Relaxed structures from a DFT study of SiCl2F adsorbed on Ni/Si-terminated NiSi(010) (axes b < a < c)

They can include metastable forms and reference structures, such as a clean host or a free molecule. Learned potentials proposed many of the starting structures, and made any amorphous part.

A slab (Cl2FNi40Si41), relaxed in rev-vdW-DF2 with the first 32 atoms held:
84
Lattice="11.2008 0 0 -5.6004 10.3126 0 0 0 22.5" pbc="T T F"
Ni 1.742 0.04 6
Ni 7.342 0.04 6
Si -0.473 0.931 6
Si 5.128 0.931 6
Ni 1.058 2.618 6
Ni 6.659 2.618 6
Si 3.273 3.509 6
Si 8.873 3.509 6
Ni 1.742 5.196 6
Ni 7.343 5.196 6
Si -0.473 6.087 6
Si 5.128 6.087 6
Ni 1.058 7.774 6
Ni 6.659 7.774 6
Si -2.328 8.666 6
Si 3.273 8.666 6
Si 2.328 1.647 7.682
Si 7.928 1.647 7.682
Ni -1.058 2.538 7.682
Ni 4.542 2.538 7.682
Si 0.473 4.225 7.682
Si 6.073 4.225 7.682
Ni -1.742 5.117 7.682
Ni 3.858 5.117 7.682
Si -3.273 6.803 7.682
Si 2.328 6.803 7.682
Ni -1.058 7.695 7.682
Ni 4.542 7.695 7.682
Si 0.473 9.382 7.682
Si 6.073 9.382 7.682
Ni -1.742 10.273 7.682
Ni 3.858 10.273 7.682
Si 5.147 0.927 9.342
Si -0.464 0.968 9.349
Si 3.216 3.483 9.309
Ni 7.382 5.199 9.332
Si 5.212 6.099 9.274
Ni 1.016 7.781 9.347
Si 3.229 8.695 9.301
Ni 1.761 0.051 9.37
Ni 7.329 0.06 9.37
Ni 1.042 2.639 9.356
Ni 6.682 2.64 9.384
Si 8.896 3.514 9.373
Ni 1.71 5.2 9.364
Si -0.496 6.079 9.376
Ni 6.692 7.794 9.353
Si -2.303 8.641 9.394
Ni 3.871 5.131 10.804
Ni 4.548 2.549 10.944
Ni 4.524 7.71 10.891
Si 6.056 4.285 11.021
Si 2.362 6.84 10.954
Si 0.435 9.323 11.05
Si 6.05 9.376 10.985
Ni -1.738 10.276 11.031
Ni 3.874 10.288 10.981
Si 2.341 1.692 11.071
Si 7.95 1.664 11.066
Ni -1.087 2.566 11.101
Si 0.496 4.207 11.114
Ni -1.707 5.081 11.09
Si -3.304 6.706 11.088
Ni -1.094 7.621 11.161
Ni 7.366 0.028 12.523
Ni 1.727 0.059 12.53
Ni 6.609 2.676 12.53
Ni 1.925 5.279 12.493
Ni 6.53 7.798 12.524
Si -0.345 0.927 12.568
Si 5.239 0.905 12.606
Si 3.359 3.538 12.618
Si 4.942 6.086 12.606
Ni 1.147 7.786 12.573
Si -2.501 8.629 12.621
Ni 1.179 2.689 12.73
Ni 7.115 5.266 12.726
Si 3.283 8.61 12.652
Si 8.718 3.546 12.809
Si -0.275 6.021 12.79
Si -1.231 4.669 14.549
Cl 7.957 5.97 14.695
Cl 0.486 3.173 14.871
F -1.121 4.975 16.135

A slab (Cl2FNi40Si41), relaxed in rev-vdW-DF2 with the first 32 atoms held:
84
Lattice="11.2008 0 0 -5.6004 10.3126 0 0 0 22.5" pbc="T T F"
Ni 1.742 0.04 6
Ni 7.342 0.04 6
Si -0.473 0.931 6
Si 5.128 0.931 6
Ni 1.058 2.618 6
Ni 6.659 2.618 6
Si 3.273 3.509 6
Si 8.873 3.509 6
Ni 1.742 5.196 6
Ni 7.343 5.196 6
Si -0.473 6.087 6
Si 5.128 6.087 6
Ni 1.058 7.774 6
Ni 6.659 7.774 6
Si -2.328 8.666 6
Si 3.273 8.666 6
Si 2.328 1.647 7.682
Si 7.928 1.647 7.682
Ni -1.058 2.538 7.682
Ni 4.542 2.538 7.682
Si 0.473 4.225 7.682
Si 6.073 4.225 7.682
Ni -1.742 5.117 7.682
Ni 3.858 5.117 7.682
Si -3.273 6.803 7.682
Si 2.328 6.803 7.682
Ni -1.058 7.695 7.682
Ni 4.542 7.695 7.682
Si 0.473 9.382 7.682
Si 6.073 9.382 7.682
Ni -1.742 10.273 7.682
Ni 3.858 10.273 7.682
Si -0.449 0.948 9.32
Ni 1.062 2.633 9.336
Ni 6.641 2.626 9.342
Si 3.263 3.518 9.344
Si 8.855 3.519 9.336
Si 5.149 6.091 9.345
Si 3.234 8.667 9.331
Ni 1.761 0.044 9.36
Ni 7.328 0.047 9.364
Si 5.123 0.911 9.372
Ni 1.743 5.214 9.369
Ni 7.348 5.21 9.364
Si -0.468 6.104 9.356
Ni 1.045 7.788 9.358
Ni 6.679 7.788 9.391
Si -2.309 8.674 9.363
Si 2.345 1.633 11.03
Si 7.922 1.669 11.014
Ni -1.087 2.539 10.994
Ni 4.529 2.532 11.011
Si 0.481 4.175 11.022
Si 6.052 4.213 11.03
Ni -1.719 5.113 11.028
Ni 3.868 5.124 11.01
Ni 4.515 7.706 10.97
Si 6.02 9.418 11
Ni 3.855 10.303 10.953
Si -3.238 6.802 11.074
Si 2.328 6.834 11.078
Ni -1.065 7.699 11.072
Si 0.499 9.34 11.091
Ni -1.705 10.259 11.108
Ni 1.785 5.184 12.547
Ni 6.6 7.839 12.5
Ni 1.665 0.094 12.556
Ni 7.388 0.107 12.564
Ni 1.053 2.617 12.571
Ni 6.669 2.666 12.586
Ni 7.323 5.22 12.566
Si -0.293 6.043 12.554
Si 5.193 6.076 12.633
Si -0.476 0.915 12.681
Si 5.225 0.948 12.676
Si 3.209 3.436 12.68
Si 8.803 3.481 12.662
Ni 1.137 7.824 12.731
Si -2.456 8.681 12.707
Si 3.291 8.699 12.654
Si -1.648 8.254 14.864
Cl 0.45 8.415 15.108
Cl -2.128 6.351 15.527
F -2.232 9.265 15.962

A slab (Cl2FNi40Si41), relaxed in rev-vdW-DF2 with the first 32 atoms held:
84
Lattice="11.2008 0 0 -5.6004 10.3126 0 0 0 22.5" pbc="T T F"
Ni 1.742 0.04 6
Ni 7.342 0.04 6
Si -0.473 0.931 6
Si 5.128 0.931 6
Ni 1.058 2.618 6
Ni 6.659 2.618 6
Si 3.273 3.509 6
Si 8.873 3.509 6
Ni 1.742 5.196 6
Ni 7.343 5.196 6
Si -0.473 6.087 6
Si 5.128 6.087 6
Ni 1.058 7.774 6
Ni 6.659 7.774 6
Si -2.328 8.666 6
Si 3.273 8.666 6
Si 2.328 1.647 7.682
Si 7.928 1.647 7.682
Ni -1.058 2.538 7.682
Ni 4.542 2.538 7.682
Si 0.473 4.225 7.682
Si 6.073 4.225 7.682
Ni -1.742 5.117 7.682
Ni 3.858 5.117 7.682
Si -3.273 6.803 7.682
Si 2.328 6.803 7.682
Ni -1.058 7.695 7.682
Ni 4.542 7.695 7.682
Si 0.473 9.382 7.682
Si 6.073 9.382 7.682
Ni -1.742 10.273 7.682
Ni 3.858 10.273 7.682
Ni 7.365 0.044 9.34
Ni 1.74 0.051 9.338
Si -0.46 0.941 9.342
Si 5.148 0.944 9.336
Si 8.854 3.511 9.344
Si -0.428 6.089 9.326
Si -2.349 8.682 9.319
Ni 1.062 2.64 9.37
Ni 6.655 2.635 9.364
Si 3.272 3.525 9.357
Ni 1.759 5.207 9.358
Ni 7.324 5.206 9.391
Si 5.111 6.098 9.363
Ni 1.078 7.786 9.362
Ni 6.641 7.784 9.359
Si 3.283 8.644 9.375
Ni -1.055 7.721 10.945
Si 2.318 1.597 11.025
Si 7.95 1.636 11.031
Ni -1.066 2.543 11.008
Ni 4.519 2.534 11.03
Ni -1.714 5.131 10.963
Si -3.221 6.839 11
Si 0.474 9.405 11.008
Si 6.055 9.364 11.033
Ni -1.714 10.276 10.992
Ni 3.872 10.27 11.011
Si 6.038 4.223 11.072
Si 0.469 4.258 11.075
Ni 3.866 5.125 11.072
Si 2.299 6.763 11.093
Ni 4.505 7.677 11.115
Ni 1.013 2.61 12.546
Ni 7.404 5.255 12.495
Ni 1.747 0.035 12.572
Ni 7.328 0.086 12.583
Ni 6.678 2.644 12.564
Si 3.089 3.469 12.554
Si 8.81 3.494 12.637
Ni 1.004 7.846 12.56
Ni 6.737 7.828 12.559
Si -0.41 0.864 12.674
Si 5.196 0.907 12.657
Ni 1.654 5.246 12.729
Si -0.502 6.125 12.651
Si 5.26 6.098 12.705
Si -2.321 8.645 12.68
Si 3.168 8.681 12.678
Si 4.447 5.676 14.861
Cl 2.35 5.864 15.1
Cl 4.901 3.768 15.527
F 5.041 6.68 15.96

A slab (Cl2FNi40Si41), relaxed in rev-vdW-DF2 with the first 32 atoms held:
84
Lattice="11.2008 0 0 -5.6004 10.3126 0 0 0 22.5" pbc="T T F"
Ni 1.742 0.04 6
Ni 7.342 0.04 6
Si -0.473 0.931 6
Si 5.128 0.931 6
Ni 1.058 2.618 6
Ni 6.659 2.618 6
Si 3.273 3.509 6
Si 8.873 3.509 6
Ni 1.742 5.196 6
Ni 7.343 5.196 6
Si -0.473 6.087 6
Si 5.128 6.087 6
Ni 1.058 7.774 6
Ni 6.659 7.774 6
Si -2.328 8.666 6
Si 3.273 8.666 6
Si 2.328 1.647 7.682
Si 7.928 1.647 7.682
Ni -1.058 2.538 7.682
Ni 4.542 2.538 7.682
Si 0.473 4.225 7.682
Si 6.073 4.225 7.682
Ni -1.742 5.117 7.682
Ni 3.858 5.117 7.682
Si -3.273 6.803 7.682
Si 2.328 6.803 7.682
Ni -1.058 7.695 7.682
Ni 4.542 7.695 7.682
Si 0.473 9.382 7.682
Si 6.073 9.382 7.682
Ni -1.742 10.273 7.682
Ni 3.858 10.273 7.682
Si 5.17 0.932 9.329
Si 3.252 3.527 9.323
Ni 1.739 5.208 9.343
Ni 7.365 5.2 9.342
Si -0.462 6.097 9.344
Si 5.151 6.095 9.332
Si -2.345 8.668 9.346
Ni 1.726 0.05 9.388
Ni 7.357 0.052 9.356
Si -0.489 0.945 9.362
Ni 1.042 2.628 9.36
Ni 6.678 2.629 9.364
Si 8.884 3.488 9.377
Ni 1.059 7.795 9.366
Ni 6.657 7.79 9.36
Si 3.266 8.683 9.351
Si 2.38 1.679 11.003
Ni 4.546 2.564 10.95
Si 0.452 4.208 11.035
Si 6.072 4.251 11.011
Ni -1.729 5.117 11.016
Ni 3.887 5.125 10.995
Si -3.255 6.794 11.033
Si 2.324 6.767 11.025
Ni -1.066 7.7 11.014
Ni 4.522 7.689 11.006
Ni -1.712 10.284 10.971
Si 7.899 1.605 11.094
Ni -1.096 2.521 11.118
Si 0.476 9.406 11.074
Si 6.035 9.38 11.06
Ni 3.863 10.277 11.063
Ni 1.794 0.094 12.494
Si 5.117 0.96 12.648
Ni 1.134 2.668 12.557
Ni 6.604 2.691 12.562
Ni 1.752 5.195 12.565
Ni 7.319 5.248 12.585
Ni 1.029 7.77 12.556
Ni 6.667 7.807 12.561
Si -2.398 8.65 12.639
Si 3.125 8.614 12.583
Ni 7.267 0.079 12.719
Si -0.349 0.93 12.7
Si 3.276 3.491 12.676
Si 8.761 3.529 12.673
Si -0.401 6.029 12.669
Si 5.185 6.076 12.666
Si 10.075 0.601 14.883
Cl 7.97 0.685 15.108
F 4.862 9.476 15.485
Cl -0.363 2.009 16.177

A slab (Cl2FNi40Si41), relaxed in rev-vdW-DF2 with the first 32 atoms held:
84
Lattice="11.2008 0 0 -5.6004 10.3126 0 0 0 22.5" pbc="T T F"
Ni 1.742 0.04 6
Ni 7.342 0.04 6
Si -0.473 0.931 6
Si 5.128 0.931 6
Ni 1.058 2.618 6
Ni 6.659 2.618 6
Si 3.273 3.509 6
Si 8.873 3.509 6
Ni 1.742 5.196 6
Ni 7.343 5.196 6
Si -0.473 6.087 6
Si 5.128 6.087 6
Ni 1.058 7.774 6
Ni 6.659 7.774 6
Si -2.328 8.666 6
Si 3.273 8.666 6
Si 2.328 1.647 7.682
Si 7.928 1.647 7.682
Ni -1.058 2.538 7.682
Ni 4.542 2.538 7.682
Si 0.473 4.225 7.682
Si 6.073 4.225 7.682
Ni -1.742 5.117 7.682
Ni 3.858 5.117 7.682
Si -3.273 6.803 7.682
Si 2.328 6.803 7.682
Ni -1.058 7.695 7.682
Ni 4.542 7.695 7.682
Si 0.473 9.382 7.682
Si 6.073 9.382 7.682
Ni -1.742 10.273 7.682
Ni 3.858 10.273 7.682
Si -0.408 0.945 9.293
Ni 6.639 2.632 9.329
Si 8.845 3.523 9.325
Si -0.445 6.099 9.329
Si 3.22 8.64 9.309
Ni 1.764 0.064 9.36
Ni 7.299 0.057 9.373
Si 5.104 0.949 9.368
Ni 1.085 2.641 9.353
Si 3.291 3.498 9.375
Ni 1.764 5.188 9.379
Ni 7.334 5.206 9.368
Si 5.131 6.066 9.37
Ni 1.048 7.787 9.359
Ni 6.654 7.79 9.364
Si -2.326 8.695 9.356
Ni 3.823 10.28 10.824
Ni -1.048 2.538 10.931
Si 7.927 1.7 11.018
Ni -1.7 5.14 10.97
Si -3.25 6.812 11.011
Si 2.354 6.783 11.039
Ni -1.079 7.713 11.027
Ni 4.523 7.697 10.989
Si 6.033 9.416 11.024
Si 2.299 1.657 11.111
Ni 4.511 2.511 11.094
Si 6.085 4.146 11.073
Si 0.485 4.194 11.059
Ni 3.887 5.084 11.098
Si 0.446 9.388 11.061
Ni -1.733 10.302 11.091
Ni 7.407 0.084 12.518
Ni 7.41 5.235 12.519
Ni 6.635 7.811 12.532
Si 10.545 0.851 12.59
Si 8.952 3.525 12.619
Ni 1.709 5.241 12.592
Si 5.248 6.077 12.62
Ni 1.086 7.812 12.556
Si -2.475 8.681 12.623
Si 3.244 8.663 12.644
Ni 1.585 0.074 12.688
Ni 0.94 2.619 12.692
Ni 6.816 2.675 12.705
Si -0.411 6.085 12.658
Si 5.26 0.914 12.765
Si 3.16 3.527 12.769
Si 4.257 2.227 14.482
Cl 1.637 1.365 14.591
Cl 6.116 3.353 14.835
F 3.986 1.995 16.055
